Relaxed structures from a DFT study of the reaction C4H7O2* + H* → nPrCOOH at a full inhibitor layer of butanoic acid (bound by nPrCOOH + OH* → C4H7O2* + H2O; 0.7 per nm²) on methylated amorphous SiO2 (a model of SiOCH), with 2.8 Si-CH3 and 1.4 OH per nm²

They can include metastable forms and reference structures, such as a clean host or a free molecule. Learned potentials proposed many of the starting structures, and made any amorphous part.

A slab (C8H26O57Si29), relaxed in r2SCAN+rVV10 with the first 34 atoms held:
120
Lattice="12.0481 0 0 -0.1842 12.0409 0 0 0 27.5" pbc="T T F"
H 6.495 8.504 6
H 1.397 2.37 6.221
H 5.891 4.253 6.189
H 11.44 11.547 6.235
O 0.269 11.591 6.618
O 0.771 2.226 6.933
O 8.161 3.645 7.092
H 10.633 4.226 7.212
Si 6.606 3.958 7.436
Si 6.571 8.685 7.449
Si 0.771 0.764 7.654
O 7.192 10.182 7.743
H 2.94 4.14 7.884
Si 9.444 3.98 8.027
O 5.941 2.668 8.148
O 7.549 7.546 8.092
O 5.076 8.57 8.086
O 2.237 0.405 8.21
O 6.488 5.182 8.481
O 9.145 0.083 8.704
O 11.695 0.874 8.784
O 9.067 5.368 8.81
O 3.884 10.753 8.875
O 9.703 2.679 8.951
Si 7.654 6.183 8.968
Si 7.948 10.878 9
Si 3.326 0.06 9.347
Si 10.2 1.178 9.301
Si 4.285 9.267 9.312
O 8.806 9.659 9.647
O 2.968 8.441 9.835
O 6.863 11.426 10.101
O 5.329 9.28 10.562
O 2.308 11.819 10.685
Si 3.016 4.296 9.332
O 3.009 5.89 9.469
O 4.474 1.164 9.659
Si 5.366 2.513 9.668
O 4.388 3.747 9.99
O 1.809 3.589 10.156
O 7.304 6.456 10.517
Si 2.849 7.023 10.58
O 6.54 2.623 10.804
O 10.322 1.089 10.904
Si 9.199 9.479 11.216
O 1.406 6.788 11.289
O 11.731 3.261 11.545
O 10.673 10.02 11.503
O 4.135 7.032 11.581
Si 1.305 3.307 11.672
O 9.017 7.963 11.715
Si 7.088 11.467 11.715
Si 10.47 2.337 11.922
O 9.041 3.156 11.875
Si 4.971 8.399 11.92
Si 7.578 2.41 12.032
Si 7.675 7.086 11.95
Si 1.997 0.281 12.135
O 7.938 0.845 12.066
O 8.164 10.345 12.097
O 1.961 1.919 12.228
O 0.301 11.823 12.293
O 6.411 7.958 12.516
O 1.687 4.57 12.648
O 5.857 11.283 12.745
Si 1.155 6.117 12.751
Si 11.438 10.609 12.8
O 3.998 9.238 12.891
O 8.007 5.959 13.034
O 2.754 11.588 13.223
O 0.267 9.359 13.316
O 10.761 1.82 13.418
O 11.692 6.118 13.353
O 7.063 2.763 13.53
H 9.202 3.889 13.738
O 1.923 7.164 13.742
O 10.372 11.243 13.88
Si 3.348 10.274 13.965
Si 1.136 8.473 14.361
Si 5.946 11.261 14.41
Si 10.277 0.695 14.466
O 9.154 4.268 14.626
Si 8.498 5.768 14.576
H 7.024 9.127 14.713
H 8.256 10.379 14.714
O 8.753 1.016 14.84
O 6.206 0.744 14.934
Si 7.356 1.88 14.905
Si 11.304 6.468 14.934
O 2.282 9.469 14.892
O 9.713 6.793 14.967
O 4.515 10.735 14.959
C 7.251 10.14 15.05
O 0.977 0.047 15.182
H 2.75 1.963 15.208
H 6.214 5.495 15.417
O 0.064 7.833 15.394
H 11.408 4.147 15.737
C 7.094 6.062 15.722
H 6.834 7.122 15.7
O 11.098 0.949 15.887
C 0.373 0.686 16.007
H 0.883 5.019 16.018
C 11.841 5.099 16.043
H 7.228 10.151 16.143
H 4.18 2.128 16.212
C 3.092 2.194 16.219
H 2.812 3.226 16.446
C 7.227 2.79 16.492
H 6.346 3.43 16.521
H 8.109 3.387 16.705
H 7.339 5.804 16.753
H 2.833 0.212 17.017
H 11.549 5.301 17.076
C 2.498 1.228 17.237
C 0.976 1.257 17.256
H 7.113 2.037 17.276
H 0.586 2.271 17.387
H 0.57 0.673 18.09
H 2.861 1.475 18.239

A slab (C4H18O55Si29), relaxed in r2SCAN+rVV10 with the first 34 atoms held:
106
Lattice="12.0481 0 0 -0.1842 12.0409 0 0 0 27.5" pbc="T T F"
H 6.495 8.504 6
H 1.397 2.37 6.221
H 5.891 4.253 6.189
H 11.44 11.547 6.235
O 0.269 11.591 6.618
O 0.771 2.226 6.933
O 8.161 3.645 7.092
H 10.633 4.226 7.212
Si 6.606 3.958 7.436
Si 6.571 8.685 7.449
Si 0.771 0.764 7.654
O 7.192 10.182 7.743
H 2.94 4.14 7.884
Si 9.444 3.98 8.027
O 5.941 2.668 8.148
O 7.549 7.546 8.092
O 5.076 8.57 8.086
O 2.237 0.405 8.21
O 6.488 5.182 8.481
O 9.145 0.083 8.704
O 11.695 0.874 8.784
O 9.067 5.368 8.81
O 3.884 10.753 8.875
O 9.703 2.679 8.951
Si 7.654 6.183 8.968
Si 7.948 10.878 9
Si 3.326 0.06 9.347
Si 10.2 1.178 9.301
Si 4.285 9.267 9.312
O 8.806 9.659 9.647
O 2.968 8.441 9.835
O 6.863 11.426 10.101
O 5.329 9.28 10.562
O 2.308 11.819 10.685
Si 3.103 4.291 9.337
O 3.169 5.885 9.47
O 4.467 1.143 9.629
Si 5.39 2.45 9.651
O 4.458 3.705 10.025
O 1.869 3.613 10.144
O 7.301 6.438 10.516
Si 2.872 7.014 10.559
O 6.623 2.305 10.706
O 10.342 1.16 10.891
O 1.386 6.727 11.143
Si 9.13 9.421 11.225
O 11.736 3.378 11.477
O 10.598 10.001 11.499
O 8.965 3.24 11.634
Si 1.316 3.352 11.644
O 4.087 7.076 11.637
Si 7.078 11.492 11.73
Si 10.427 2.521 11.791
O 8.977 7.919 11.752
Si 7.578 2.469 11.992
Si 7.656 6.987 11.997
Si 4.978 8.414 11.95
Si 1.909 0.287 12.103
O 8.068 10.294 12.093
O 1.883 1.926 12.19
O 8.196 0.822 12.312
O 0.192 11.864 12.274
O 6.402 7.904 12.527
O 1.707 4.608 12.616
Si 1.101 6.14 12.635
O 5.815 11.559 12.696
Si 11.274 10.695 12.787
O 4.078 9.32 12.937
O 7.974 5.811 13.021
O 11.63 6.075 13.187
O 2.569 11.559 13.231
O 10.51 1.938 13.289
O 6.829 2.85 13.314
O 0.032 9.529 13.536
O 1.794 7.29 13.562
Si 9.469 0.779 13.691
O 10.075 11.412 13.684
Si 3.305 10.314 13.976
Si 0.996 8.492 14.351
Si 5.836 11.641 14.416
Si 8.293 5.43 14.611
H 6.826 9.439 14.668
O 8.444 3.843 14.812
Si 11.291 6.233 14.816
O 2.219 9.451 14.85
H 8.125 10.609 14.846
O 6.157 1.111 14.851
O 8.613 1.273 14.912
Si 7.33 2.439 14.932
O 4.408 11.003 14.908
O 9.69 6.24 14.963
C 7.075 10.428 15.058
O -0.045 7.667 15.296
H 5.979 5.813 15.35
H 11.561 3.903 15.454
H 6.943 7.287 15.462
H 1.064 4.754 15.584
C 6.96 6.207 15.624
C -0.012 4.84 15.753
H 6.958 10.399 16.144
H 5.691 3.444 16.448
C 6.656 2.95 16.591
H 7.108 6.031 16.69
H 11.875 4.971 16.825
H 7.309 3.628 17.136
H 6.454 2.063 17.192
